Relaxed structures from a DFT study of Nb at the coincidence interface of Mo(110) with O-terminated α-quartz SiO2(0001)

They can include metastable forms and reference structures, such as a clean host or a free molecule. Learned potentials proposed many of the starting structures, and made any amorphous part.

A periodic cell (Mo100NbO72Si30), relaxed in r2SCAN with the first 35 atoms held:
203
Lattice="-5.4572 7.7176 0 -11.8239 -5.1451 0 0.0711 -0.8247 23.7967" pbc="T T T"
Mo -11.497 -1.322 0.016
Mo -6.066 6.372 0.036
Mo -10.755 -3.882 0.142
Mo -14.227 -1.244 0.085
Mo -3.311 -1.147 0.101
Mo -9.755 1.146 0.109
Mo -10.728 4.047 0.104
Mo -8.928 -1.288 0.152
Mo -15.163 1.236 0.177
Mo -4.249 1.394 0.173
Mo -5.194 3.97 0.153
Si -12.531 -2.792 21.05
Si -7.523 -2.19 21.165
Si -2.848 -1.933 21.163
Si -14.877 1.474 21.179
Si -10.098 1.715 21.177
Si -5.642 1.717 21.191
O -11.284 -2.181 21.86
O -13.486 1.748 22.001
O -7.02 1.66 22.048
O -8.462 -3.113 22.134
O -4.182 -2.129 22.053
O -1.855 1.932 22.136
O -6.837 -1.115 22.19
O -10.925 0.724 22.181
O -9.459 2.805 22.216
O -1.784 -1.354 22.317
O -4.506 1.902 22.337
O -16.039 1.476 22.351
Mo -13.236 3.101 23.634
Mo -7.103 0.399 23.694
Mo -1.542 0.508 23.728
Mo -12.432 0.595 23.664
Mo -7.851 2.904 23.659
Mo -5.852 -2.061 23.792
Mo -11.586 2.618 2.141
Mo -11.581 -5.106 2.211
Mo -9.725 -2.567 2.226
Mo -13.323 0.013 2.232
Mo -10.667 0.042 2.243
Mo -7.889 -0.007 2.249
Mo -5.202 0.036 2.208
Mo -14.249 2.585 2.198
Mo -8.795 2.59 2.154
Mo -6.119 2.614 2.204
Mo -3.337 2.593 2.226
Mo -9.715 5.156 2.214
Mo -7.018 5.181 2.209
Mo -12.468 -2.545 2.253
Mo -7.021 -2.513 2.25
Mo -2.427 0.027 2.283
Mo -4.253 5.173 2.264
Mo -6.081 -1.276 4.45
Mo -9.743 1.318 4.436
Mo -7.006 1.311 4.448
Mo -10.623 3.875 4.434
Mo -7.915 3.88 4.444
Mo -10.631 -3.841 4.472
Mo -14.27 -1.258 4.479
Mo -11.544 -1.28 4.481
Mo -3.367 -1.258 4.461
Mo -8.834 -1.247 4.462
Mo -15.185 1.314 4.463
Mo -12.452 1.313 4.457
Mo -4.272 1.307 4.473
Mo -1.541 1.311 4.468
Mo -13.357 3.881 4.451
Mo -5.182 3.871 4.462
Mo -6.086 6.442 4.479
Mo -11.55 -5.106 6.69
Mo -12.456 -2.55 6.701
Mo -9.73 -2.554 6.699
Mo -7.002 -2.551 6.662
Mo -13.364 0.007 6.682
Mo -10.646 0.024 6.695
Mo -7.912 0.013 6.665
Mo -5.176 0.028 6.676
Mo -2.441 0.016 6.705
Mo -14.279 2.597 6.684
Mo -11.552 2.598 6.685
Mo -8.823 2.597 6.672
Mo -6.095 2.599 6.671
Mo -3.354 2.591 6.697
Mo -9.725 5.16 6.681
Mo -6.997 5.166 6.678
Mo -4.26 5.162 6.69
Mo -10.628 -3.818 8.93
Mo -14.285 -1.28 8.944
Mo -6.065 -1.295 8.896
Mo -3.344 -1.273 8.928
Mo -8.853 -1.236 8.908
Mo -15.189 1.315 8.89
Mo -12.46 1.312 8.877
Mo -9.729 1.299 8.906
Mo -7.014 1.329 8.879
Mo -4.227 1.272 8.898
Mo -13.378 3.875 8.931
Mo -10.637 3.871 8.929
Mo -5.177 3.898 8.916
Mo -6.088 6.449 8.877
Mo -11.558 -1.26 9.022
Mo -1.529 1.307 9.015
Mo -7.955 3.893 8.95
Mo -11.496 -5.144 11.018
Mo -7.815 0.018 10.984
Mo -5.24 0.034 10.965
Mo -13.442 0.103 11.033
Mo -11.529 2.477 10.968
Mo -5.994 2.511 10.982
Mo -6.932 5.258 11.028
Mo -7.09 -2.434 11.059
Mo -14.227 2.601 11.146
Mo -4.306 5.19 11.139
Mo -9.572 -2.461 11.207
Mo -10.836 -0.039 11.232
Mo -2.274 0.049 11.2
Mo -8.915 2.505 11.151
Mo -3.553 2.526 11.207
Nb -9.777 5.144 11.315
O -7.268 3.321 12.447
O -10.2 -4.077 12.498
O -14.703 -0.966 12.487
O -4.195 -0.834 12.589
O -8.67 0.891 12.694
O -12.734 2.646 12.734
O -5.911 -2.879 12.79
O -12.413 -0.06 12.819
O -0.64 0.186 12.822
O -3 1.371 12.849
O -5.686 5.252 12.813
O -10.076 -1.285 12.86
Si -6.438 4.098 13.644
Si -11.166 -4.666 13.75
Si -13.577 -0.767 13.701
Si -3.687 0.205 13.742
Si -11.97 3.658 13.745
Si -9.197 -0.232 13.754
O -13.048 -2.147 14.293
O -15.709 1.843 14.288
O -5.375 3.131 14.357
O -7.952 -0.936 14.507
O -10.76 2.948 14.56
O -2.604 -0.531 14.678
O -4.906 0.631 14.702
O -7.474 4.626 14.747
O -7.58 -3.499 14.826
O -10.14 0.416 14.888
O -14.193 -0.035 14.994
O -11.519 -3.914 15.138
Si -5.428 1.951 15.456
Si -7.805 -2.107 15.615
Si -15.21 1.061 15.599
Si -8.051 5.864 15.595
Si -12.529 -2.771 15.678
Si -10.52 1.779 15.654
O -4.074 -2.279 16.043
O -6.922 1.715 15.981
O -4.675 5.555 16.336
O -9.142 -2.201 16.483
O -11.861 1.515 16.482
O -11.707 -1.756 16.631
O -6.572 -1.819 16.597
O -1.947 1.841 16.565
O -14.414 1.939 16.7
O -9.356 2.187 16.693
O -4.514 2.366 16.701
O -7.159 6.191 16.889
Si -5.117 -1.998 17.236
Si -7.88 1.9 17.265
Si -10.351 -1.908 17.499
Si -13.032 1.811 17.537
Si -3.141 2.364 17.531
Si -5.677 6.067 17.506
O -4.725 -0.617 17.965
O -11.536 -5.383 18.051
O -14.735 -1.284 18.076
O -7.787 0.548 18.151
O -7.444 3.156 18.176
O -12.76 3.2 18.326
O -10.507 4.498 18.293
O -10.111 -0.554 18.352
O -10.429 -3.117 18.545
O -13.077 0.617 18.619
O -3.291 1.394 18.805
O -5.749 5.065 18.757
Si -10.95 -4.461 19.229
Si -8.785 -0.171 19.207
Si -13.914 -0.587 19.282
Si -4.097 0.08 19.268
Si -11.514 3.668 19.252
Si -6.669 3.903 19.375
O -12.98 -1.701 19.95
O -8.212 -1.516 19.871
O -10.866 2.359 19.916
O -3.013 -0.857 19.989
O -15.184 2.577 20.041
O -5.648 2.945 20.156
O -12.141 -4.154 20.267
O -5.301 0.411 20.299
O -14.866 0.031 20.438
O -8.987 0.828 20.436
O -6.408 -3.129 20.506
O -7.736 4.451 20.459

A periodic cell (Mo100NbO72Si30), relaxed in r2SCAN with the first 35 atoms held:
203
Lattice="-5.4572 7.7176 0 -11.8239 -5.1451 0 0.0711 -0.8247 23.7967" pbc="T T T"
Mo -11.497 -1.322 0.016
Mo -6.066 6.372 0.036
Mo -10.755 -3.882 0.142
Mo -14.227 -1.244 0.085
Mo -3.311 -1.147 0.101
Mo -9.755 1.146 0.109
Mo -10.728 4.047 0.104
Mo -8.928 -1.288 0.152
Mo -15.163 1.236 0.177
Mo -4.249 1.394 0.173
Mo -5.194 3.97 0.153
Si -12.531 -2.792 21.05
Si -7.523 -2.19 21.165
Si -2.848 -1.933 21.163
Si -14.877 1.474 21.179
Si -10.098 1.715 21.177
Si -5.642 1.717 21.191
O -11.284 -2.181 21.86
O -13.486 1.748 22.001
O -7.02 1.66 22.048
O -8.462 -3.113 22.134
O -4.182 -2.129 22.053
O -1.855 1.932 22.136
O -6.837 -1.115 22.19
O -10.925 0.724 22.181
O -9.459 2.805 22.216
O -1.784 -1.354 22.317
O -4.506 1.902 22.337
O -16.039 1.476 22.351
Mo -13.236 3.101 23.634
Mo -7.103 0.399 23.694
Mo -1.542 0.508 23.728
Mo -12.432 0.595 23.664
Mo -7.851 2.904 23.659
Mo -5.852 -2.061 23.792
Mo -11.585 2.618 2.143
Mo -11.58 -5.106 2.209
Mo -9.724 -2.567 2.226
Mo -13.321 0.014 2.23
Mo -10.665 0.044 2.243
Mo -7.889 -0.006 2.249
Mo -5.202 0.036 2.208
Mo -14.248 2.585 2.2
Mo -8.794 2.591 2.155
Mo -6.119 2.615 2.205
Mo -3.338 2.594 2.225
Mo -9.714 5.156 2.215
Mo -7.018 5.181 2.21
Mo -12.468 -2.543 2.256
Mo -7.019 -2.512 2.251
Mo -2.427 0.028 2.282
Mo -4.252 5.173 2.263
Mo -9.74 1.318 4.441
Mo -7.004 1.312 4.447
Mo -10.622 3.875 4.435
Mo -7.913 3.878 4.447
Mo -10.629 -3.839 4.474
Mo -14.268 -1.255 4.48
Mo -11.542 -1.279 4.48
Mo -6.08 -1.275 4.451
Mo -3.365 -1.257 4.463
Mo -8.833 -1.245 4.466
Mo -15.182 1.317 4.46
Mo -12.447 1.315 4.459
Mo -4.271 1.308 4.474
Mo -1.541 1.313 4.466
Mo -13.354 3.881 4.453
Mo -5.182 3.874 4.463
Mo -6.084 6.442 4.475
Mo -11.543 -5.1 6.686
Mo -9.724 -2.552 6.695
Mo -6.999 -2.555 6.671
Mo -12.453 -2.544 6.696
Mo -13.362 0.011 6.683
Mo -10.646 0.027 6.694
Mo -7.908 0.012 6.676
Mo -5.178 0.03 6.676
Mo -2.433 0.023 6.697
Mo -14.274 2.594 6.685
Mo -11.552 2.596 6.689
Mo -8.815 2.599 6.678
Mo -6.093 2.599 6.681
Mo -3.354 2.596 6.693
Mo -9.724 5.16 6.681
Mo -6.993 5.171 6.684
Mo -4.261 5.163 6.695
Mo -10.629 -3.826 8.915
Mo -14.284 -1.279 8.941
Mo -6.071 -1.291 8.899
Mo -3.363 -1.266 8.909
Mo -8.861 -1.236 8.906
Mo -15.181 1.307 8.895
Mo -12.457 1.31 8.881
Mo -9.717 1.309 8.918
Mo -7.01 1.33 8.898
Mo -4.217 1.278 8.896
Mo -10.621 3.868 8.931
Mo -7.927 3.891 8.947
Mo -5.167 3.893 8.933
Mo -6.082 6.453 8.876
Mo -11.568 -1.262 9.014
Mo -1.52 1.321 9.004
Mo -13.378 3.884 8.958
Mo -5.188 0.032 10.945
Mo -11.529 2.484 10.939
Mo -7.007 5.308 10.938
Mo -11.482 -5.139 11.03
Mo -7.879 -0.019 10.962
Mo -13.418 0.084 11.048
Mo -5.966 2.429 11.047
Mo -7.06 -2.396 11.073
Mo -14.236 2.564 11.15
Mo -4.29 5.18 11.126
Mo -10.784 0.012 11.205
Mo -2.268 0.061 11.167
Mo -3.526 2.534 11.213
Mo -8.798 2.766 11.25
Nb -9.676 -2.502 11.266
Mo -9.771 4.983 11.266
O -14.692 -0.966 12.504
O -4.103 -0.835 12.504
O -10.216 -4.132 12.551
O -8.943 0.817 12.561
O -12.712 2.743 12.688
O -7.194 2.85 12.709
O -5.803 5.06 12.67
O -5.875 -2.788 12.806
O -0.645 0.076 12.837
O -2.952 1.373 12.833
O -10.171 -1.357 12.916
O -12.439 0.022 12.863
Si -13.565 -0.76 13.723
Si -3.675 0.203 13.7
Si -11.939 3.727 13.725
Si -6.467 3.964 13.655
Si -11.194 -4.746 13.778
Si -9.301 -0.258 13.751
O -13.004 -2.148 14.277
O -15.766 1.739 14.309
O -7.999 -0.887 14.477
O -10.756 2.967 14.536
O -5.298 3.244 14.5
O -4.925 0.675 14.602
O -2.637 -0.525 14.689
O -7.517 4.621 14.678
O -7.559 -3.445 14.805
O -10.192 0.428 14.899
O -14.187 -0.078 15.044
O -11.531 -3.961 15.147
Si -5.4 1.954 15.463
Si -7.8 -2.054 15.589
Si -15.216 1.012 15.635
Si -10.527 1.812 15.648
Si -8.06 5.843 15.565
Si -12.513 -2.783 15.669
O -4.076 -2.295 16.044
O -6.904 1.717 15.971
O -4.65 5.507 16.413
O -9.12 -2.181 16.481
O -11.86 1.581 16.497
O -11.684 -1.768 16.614
O -6.559 -1.744 16.555
O -1.93 1.844 16.562
O -14.421 1.948 16.69
O -9.34 2.2 16.666
O -4.5 2.249 16.75
O -7.146 6.155 16.849
Si -5.122 -1.982 17.223
Si -7.869 1.906 17.249
Si -10.336 -1.911 17.495
Si -13.048 1.827 17.542
Si -3.117 2.335 17.549
Si -5.69 6.058 17.523
O -11.561 -5.377 18.046
O -4.707 -0.615 17.965
O -14.742 -1.305 18.085
O -7.793 0.556 18.143
O -7.44 3.16 18.169
O -10.554 4.505 18.271
O -10.11 -0.559 18.356
O -12.797 3.201 18.361
O -10.415 -3.128 18.532
O -13.088 0.608 18.597
O -3.238 1.377 18.836
O -5.785 5.093 18.8
Si -10.954 -4.464 19.221
Si -8.783 -0.167 19.203
Si -13.916 -0.592 19.279
Si -4.082 0.079 19.271
Si -11.53 3.67 19.256
Si -6.684 3.9 19.387
O -8.2 -1.512 19.866
O -10.861 2.365 19.913
O -12.974 -1.696 19.951
O -3.005 -0.872 19.982
O -15.192 2.568 20.035
O -5.654 2.943 20.155
O -12.138 -4.15 20.265
O -5.288 0.413 20.299
O -14.862 0.03 20.439
O -8.988 0.827 20.436
O -6.403 -3.13 20.519
O -7.755 4.432 20.475

A periodic cell (Mo100NbO72Si30), relaxed in r2SCAN with the first 35 atoms held:
203
Lattice="-5.4572 7.7176 0 -11.8239 -5.1451 0 0.0711 -0.8247 23.7967" pbc="T T T"
Mo -11.497 -1.322 0.016
Mo -6.066 6.372 0.036
Mo -10.755 -3.882 0.142
Mo -14.227 -1.244 0.085
Mo -3.311 -1.147 0.101
Mo -9.755 1.146 0.109
Mo -10.728 4.047 0.104
Mo -8.928 -1.288 0.152
Mo -15.163 1.236 0.177
Mo -4.249 1.394 0.173
Mo -5.194 3.97 0.153
Si -12.531 -2.792 21.05
Si -7.523 -2.19 21.165
Si -2.848 -1.933 21.163
Si -14.877 1.474 21.179
Si -10.098 1.715 21.177
Si -5.642 1.717 21.191
O -11.284 -2.181 21.86
O -13.486 1.748 22.001
O -7.02 1.66 22.048
O -8.462 -3.113 22.134
O -4.182 -2.129 22.053
O -1.855 1.932 22.136
O -6.837 -1.115 22.19
O -10.925 0.724 22.181
O -9.459 2.805 22.216
O -1.784 -1.354 22.317
O -4.506 1.902 22.337
O -16.039 1.476 22.351
Mo -13.236 3.101 23.634
Mo -7.103 0.399 23.694
Mo -1.542 0.508 23.728
Mo -12.432 0.595 23.664
Mo -7.851 2.904 23.659
Mo -5.852 -2.061 23.792
Mo -11.585 2.618 2.144
Mo -11.581 -5.104 2.209
Mo -9.723 -2.567 2.226
Mo -13.321 0.014 2.229
Mo -10.665 0.044 2.244
Mo -5.203 0.037 2.209
Mo -14.248 2.586 2.199
Mo -8.794 2.592 2.155
Mo -6.12 2.616 2.205
Mo -3.338 2.594 2.226
Mo -9.714 5.157 2.214
Mo -7.018 5.183 2.209
Mo -12.468 -2.542 2.257
Mo -7.018 -2.512 2.25
Mo -7.891 -0.006 2.25
Mo -2.427 0.028 2.282
Mo -4.252 5.174 2.263
Mo -9.743 1.317 4.445
Mo -10.622 3.876 4.437
Mo -7.916 3.878 4.449
Mo -10.627 -3.84 4.472
Mo -14.269 -1.253 4.48
Mo -11.542 -1.279 4.479
Mo -6.08 -1.275 4.45
Mo -3.366 -1.256 4.463
Mo -8.83 -1.247 4.463
Mo -15.182 1.317 4.458
Mo -12.449 1.318 4.457
Mo -7.007 1.312 4.451
Mo -4.271 1.311 4.472
Mo -1.542 1.315 4.468
Mo -13.353 3.881 4.453
Mo -5.183 3.874 4.464
Mo -6.086 6.444 4.475
Mo -11.545 -5.106 6.681
Mo -9.722 -2.553 6.701
Mo -6.999 -2.555 6.67
Mo -12.451 -2.549 6.694
Mo -13.36 0.01 6.685
Mo -10.635 0.035 6.684
Mo -7.905 0.017 6.67
Mo -5.181 0.03 6.679
Mo -2.439 0.022 6.695
Mo -14.273 2.592 6.68
Mo -11.55 2.597 6.688
Mo -8.817 2.606 6.681
Mo -6.092 2.603 6.68
Mo -3.36 2.595 6.694
Mo -9.729 5.162 6.687
Mo -6.995 5.172 6.684
Mo -4.264 5.167 6.692
Mo -10.603 -3.85 8.919
Mo -14.314 -1.277 8.94
Mo -6.081 -1.29 8.906
Mo -3.368 -1.267 8.914
Mo -8.845 -1.236 8.915
Mo -15.183 1.317 8.899
Mo -12.458 1.318 8.889
Mo -9.717 1.308 8.922
Mo -7.013 1.338 8.896
Mo -4.228 1.275 8.899
Mo -10.621 3.872 8.944
Mo -7.927 3.897 8.949
Mo -5.171 3.902 8.937
Mo -6.086 6.454 8.877
Mo -1.528 1.307 8.995
Mo -13.364 3.87 8.954
Nb -11.58 -1.292 9.053
Mo -5.208 0.029 10.948
Mo -7.005 5.321 10.949
Mo -11.488 -5.118 11.031
Mo -7.878 0.007 10.972
Mo -5.969 2.443 11.048
Mo -11.531 2.475 10.963
Mo -7.114 -2.396 11.108
Mo -13.419 0.092 11.066
Mo -4.298 5.201 11.135
Mo -9.562 -2.471 11.247
Mo -10.8 0.026 11.248
Mo -2.268 0.07 11.168
Mo -3.533 2.542 11.213
Mo -14.242 2.588 11.153
Mo -8.8 2.77 11.262
Mo -9.772 4.976 11.269
O -10.2 -4.108 12.52
O -14.7 -0.958 12.508
O -4.111 -0.837 12.501
O -8.907 0.82 12.589
O -12.727 2.745 12.702
O -7.187 2.871 12.709
O -5.803 5.086 12.688
O -5.885 -2.792 12.807
O -0.634 0.122 12.843
O -2.962 1.373 12.827
O -10.155 -1.364 12.897
O -12.443 0.017 12.882
Si -13.58 -0.759 13.734
Si -3.68 0.201 13.696
Si -11.938 3.72 13.736
Si -6.461 3.978 13.664
Si -11.168 -4.704 13.765
Si -9.289 -0.273 13.752
O -13.034 -2.15 14.294
O -15.743 1.778 14.299
O -7.992 -0.907 14.483
O -10.747 2.951 14.526
O -5.292 3.247 14.5
O -4.929 0.675 14.597
O -2.639 -0.526 14.682
O -7.512 4.621 14.695
O -7.542 -3.457 14.832
O -10.189 0.407 14.897
O -14.202 -0.068 15.047
O -11.501 -3.925 15.14
Si -5.394 1.955 15.461
Si -7.797 -2.064 15.605
Si -15.221 1.035 15.628
Si -10.525 1.795 15.641
Si -8.065 5.848 15.569
Si -12.507 -2.775 15.677
O -4.084 -2.29 16.04
O -6.896 1.72 15.976
O -4.667 5.533 16.39
O -9.122 -2.187 16.49
O -11.862 1.572 16.487
O -11.685 -1.75 16.618
O -6.564 -1.743 16.577
O -1.906 1.831 16.584
O -14.423 1.954 16.696
O -9.339 2.188 16.66
O -4.481 2.245 16.739
O -7.161 6.168 16.858
Si -5.12 -1.979 17.23
Si -7.868 1.904 17.248
Si -10.339 -1.906 17.5
Si -13.044 1.826 17.538
Si -5.698 6.066 17.518
Si -3.106 2.333 17.552
O -4.7 -0.611 17.965
O -11.563 -5.375 18.05
O -14.737 -1.303 18.08
O -7.788 0.557 18.145
O -7.447 3.161 18.169
O -10.542 4.509 18.279
O -10.108 -0.554 18.359
O -12.786 3.203 18.353
O -10.425 -3.122 18.538
O -13.084 0.611 18.598
O -3.24 1.384 18.844
O -5.782 5.086 18.786
Si -10.955 -4.462 19.224
Si -8.78 -0.165 19.206
Si -13.914 -0.59 19.277
Si -4.08 0.082 19.274
Si -11.524 3.671 19.256
Si -6.684 3.9 19.382
O -8.2 -1.512 19.867
O -10.859 2.364 19.913
O -12.974 -1.696 19.951
O -3.003 -0.869 19.985
O -15.191 2.571 20.037
O -5.655 2.942 20.153
O -12.139 -4.152 20.27
O -5.289 0.412 20.301
O -14.861 0.031 20.436
O -8.985 0.828 20.439
O -6.404 -3.132 20.519
O -7.751 4.436 20.473

A slab (Mo100NbO72Si30, net moment 3.5 μB), relaxed in r2SCAN with the first 35 atoms held:
203
Lattice="-5.4572 7.7176 0 -11.8239 -5.1451 0 0 0 35.64" pbc="T T F"
Si -12.531 -2.792 15.338
Si -7.523 -2.19 15.453
Si -14.877 1.474 15.468
Si -10.098 1.715 15.466
Si -5.642 1.717 15.479
Si -8.305 5.784 15.452
O -11.284 -2.181 16.149
O -13.486 1.748 16.289
O -7.02 1.66 16.337
O -9.639 5.588 16.342
O -8.462 -3.113 16.423
O -1.855 1.932 16.425
O -6.837 -1.115 16.478
O -10.925 0.724 16.47
O -9.459 2.805 16.505
O -16.039 1.476 16.639
O -4.506 1.902 16.625
O -7.241 6.363 16.605
Mo -7.851 2.904 17.947
Mo -13.236 3.101 17.922
Mo -7.103 0.399 17.982
Mo -1.542 0.508 18.017
Mo -12.432 0.595 17.952
Mo -11.426 -2.147 18.101
Mo -5.852 -2.061 18.081
Mo -5.995 5.548 18.121
Mo -8.857 -2.112 18.238
Mo -9.684 0.322 18.194
Mo -16.141 3.01 18.227
Mo -5.123 3.145 18.238
Mo -2.332 3.076 18.17
Mo -10.656 3.222 18.189
Mo -8.697 5.745 18.187
Mo -15.092 0.411 18.263
Mo -4.177 0.569 18.258
O -3.886 0.284 6.489
O -6.859 4.259 6.542
O -13.826 -0.554 6.609
O -9.391 -0.784 6.689
O -11.234 -4.003 6.815
O -12.023 2.918 6.926
O -3.336 3.763 7.006
O -8.008 1.277 7.312
O -9.922 -3.286 7.418
O -9.959 5.658 7.541
O -5.912 -2.205 7.769
Si -3.976 -0.5 7.881
Si -8.972 0.088 7.989
O -8.26 2.531 7.992
Si -6.903 3.515 7.963
Si -13.983 -1.161 8.094
Si -11.826 3.932 8.134
Si -10.669 -4.452 8.262
O -5.565 2.69 8.344
O -15.461 1.845 8.548
O -2.564 -0.825 8.64
O -13.084 -2.36 8.651
O -10.207 0.739 8.813
O -4.871 0.25 9.014
O -13.186 4.336 8.97
O -8.112 -0.747 9.072
O -10.797 3.3 9.225
O -7.202 4.451 9.261
O -14.231 -0.261 9.404
O -11.473 -4.1 9.624
Si -5.305 1.69 9.576
Si -7.91 5.78 9.808
Si -7.825 -2.077 9.921
Si -15.124 0.99 9.876
Si -10.45 1.889 9.911
Si -12.439 -2.867 10.035
O -9.354 5.404 10.41
O -6.637 1.544 10.458
O -4.188 2.333 10.56
O -4.631 5.59 10.606
O -6.484 -1.937 10.797
O -11.575 -1.732 10.807
O -11.695 1.45 10.849
O -14.292 1.87 10.944
O -9.182 2.037 10.902
O -9.024 -2.297 10.971
O -1.719 1.794 11.105
O -7.071 6.388 11.053
Si -5.055 -2.098 11.48
Si -7.753 1.778 11.565
Si -3.104 2.328 11.738
Si -5.654 6.101 11.74
Si -10.323 -1.903 11.811
Si -12.938 1.744 11.807
O -4.792 -0.742 12.315
O -16.898 2.282 12.416
O -2.979 3.818 12.371
O -7.731 0.446 12.496
O -7.445 3.039 12.533
O -10.475 4.388 12.546
O -12.764 3.136 12.632
O -10.129 -0.535 12.664
O -10.542 -3.061 12.903
O -13.062 0.55 12.896
O -3.48 1.389 12.995
O -5.822 5.044 12.951
Si -13.954 -0.615 13.542
Si -8.801 -0.183 13.512
Si -4.159 0.045 13.539
Si -11.521 3.65 13.52
Si -10.945 -4.451 13.559
Si -6.675 3.886 13.647
O -8.307 -1.534 14.228
O -13.037 -1.718 14.264
O -3.034 -0.809 14.324
O -10.914 2.357 14.259
O -15.162 2.643 14.403
O -5.64 2.99 14.503
O -12.146 -4.182 14.612
O -5.335 0.403 14.608
O -14.886 0.048 14.709
O -8.981 0.843 14.735
O -7.734 4.464 14.744
O -11.862 4.626 14.753
Mo -11.514 1.796 20.226
Mo -8.725 1.765 20.245
Mo -12.398 -3.367 20.34
Mo -9.656 -3.39 20.313
Mo -13.249 -0.811 20.318
Mo -10.595 -0.781 20.331
Mo -7.818 -0.83 20.333
Mo -5.132 -0.786 20.29
Mo -14.176 1.76 20.283
Mo -6.05 1.796 20.288
Mo -3.265 1.77 20.31
Mo -9.641 4.336 20.302
Mo -12.406 4.378 20.338
Mo -6.947 4.356 20.296
Mo -4.182 4.355 20.349
Mo -5.145 6.934 20.294
Mo -2.355 -0.796 20.37
Mo -8.76 -2.07 22.548
Mo -6.011 -2.094 22.535
Mo -15.112 0.493 22.543
Mo -9.67 0.497 22.518
Mo -6.935 0.483 22.538
Mo -5.112 3.047 22.548
Mo -13.286 3.06 22.535
Mo -10.553 3.053 22.526
Mo -7.84 3.056 22.532
Mo -8.757 5.637 22.54
Mo -11.469 -2.101 22.571
Mo -12.375 0.492 22.55
Mo -4.206 0.489 22.554
Mo -1.474 0.487 22.554
Mo -16.017 3.055 22.555
Mo -2.373 3.069 22.562
Mo -6.016 5.622 22.562
Mo -12.381 -3.366 24.8
Mo -9.648 -3.381 24.784
Mo -13.298 -0.799 24.773
Mo -10.565 -0.804 24.792
Mo -7.84 -0.798 24.759
Mo -5.107 -0.799 24.768
Mo -2.377 -0.791 24.79
Mo -14.203 1.771 24.78
Mo -11.475 1.768 24.762
Mo -8.75 1.769 24.764
Mo -6.022 1.778 24.759
Mo -3.289 1.774 24.783
Mo -12.387 4.343 24.752
Mo -9.656 4.342 24.76
Mo -4.195 4.344 24.784
Mo -6.935 4.351 24.76
Mo -5.107 6.924 24.778
Mo -11.487 -2.092 27.027
Mo -8.75 -2.094 27.024
Mo -6.02 -2.084 26.996
Mo -15.116 0.489 26.982
Mo -12.381 0.483 27.021
Mo -9.665 0.482 27.018
Mo -6.925 0.489 27.004
Mo -4.208 0.502 27.011
Mo -1.464 0.487 27.036
Mo -13.284 3.049 26.994
Mo -2.364 3.045 27.038
Mo -16.042 3.071 27.036
Mo -10.567 3.073 27.007
Mo -7.832 3.052 27.005
Mo -5.115 3.071 26.993
Mo -8.739 5.643 27.018
Mo -6.012 5.632 27.006
Mo -9.554 -3.386 29.097
Mo -7.787 -0.763 29.129
Mo -5.141 -0.832 29.128
Mo -2.406 -0.821 29.086
Mo -13.374 -0.689 29.109
Mo -14.176 1.764 29.138
Mo -11.469 1.828 29.136
Mo -8.747 1.775 29.14
Mo -5.999 1.777 29.137
Mo -3.362 1.754 29.097
Mo -6.932 4.306 29.134
Mo -12.392 4.352 29.141
Mo -9.649 4.357 29.132
Mo -4.239 4.364 29.133
Mo -5.087 6.826 29.101
Nb -10.544 -0.771 29.225
